Relaxed point defects in Ti2V2C3 (C2/m)

Each is one defect in a periodic cell, named by the atoms that it adds and removes. Nearby atoms may have rearranged, and its site needn't be the most stable one. Unless it was free, the lattice is the bulk crystal's, which may come from another functional.

Br in place of one C atom (BrC29Ti20V20), relaxed in r2SCAN:
70
Lattice="-3.7984 7.5525 -4.9564 -3.7984 -7.5525 -4.9564 -10.0649 0 0.0158" pbc="T T T"
Ti -13.97 0 -9.244
C -15.395 -1.535 -8.626
C -10.436 0 -8.633
C -15.395 1.535 -8.626
V -11.682 -1.508 -8.138
V -11.682 1.508 -8.138
V -6.435 0 -7.984
V -14.871 -4.529 -6.69
V -9.819 -3.01 -6.702
V -14.823 -1.534 -6.676
V -9.842 0 -6.699
V -14.823 1.534 -6.676
V -9.819 3.01 -6.702
V -14.871 4.529 -6.69
C -11.005 -4.488 -6.222
C -6.015 -3.022 -6.221
C -11.058 -1.507 -6.213
C -11.058 1.507 -6.213
C -6.015 3.022 -6.221
C -11.005 4.488 -6.222
C -5.965 0 -6.147
Ti -12.317 -5.903 -5.649
Ti -7.486 -4.511 -5.625
Ti -12.492 -3.016 -5.605
Ti -7.45 -1.506 -5.597
Ti -12.512 0 -5.622
Ti -7.45 1.506 -5.597
Ti -12.492 3.016 -5.605
Ti -7.486 4.511 -5.625
Ti -12.317 5.903 -5.649
C -3.798 -4.55 -4.956
C -3.798 -1.522 -4.956
C -3.798 1.522 -4.956
C -3.798 4.55 -4.956
C -8.831 -6.032 -4.948
C -8.831 -2.994 -4.948
C -8.831 0 -4.948
C -8.831 2.994 -4.948
C -8.831 6.032 -4.948
Ti -10.175 -4.511 -4.272
Ti -5.169 -3.016 -4.292
Ti -10.211 -1.506 -4.3
Ti -5.15 0 -4.275
Ti -10.211 1.506 -4.3
Ti -5.169 3.016 -4.292
Ti -10.175 4.511 -4.272
Ti -5.344 -5.903 -4.248
Ti -5.344 5.903 -4.248
C -6.657 -4.488 -3.675
C -11.646 -3.022 -3.676
C -6.604 -1.507 -3.684
C -11.696 0 -3.75
C -6.604 1.507 -3.684
C -11.646 3.022 -3.676
C -6.657 4.488 -3.675
V -2.791 -4.529 -3.207
V -7.842 -3.01 -3.194
V -2.839 -1.534 -3.221
V -7.819 0 -3.198
V -2.839 1.534 -3.221
V -7.842 3.01 -3.194
V -2.791 4.529 -3.207
V -11.227 0 -1.913
V -5.98 -1.508 -1.759
V -5.98 1.508 -1.759
C -2.267 -1.535 -1.271
C -7.226 0 -1.264
C -2.267 1.535 -1.271
Ti -3.692 0 -0.653
Br 0 0 0
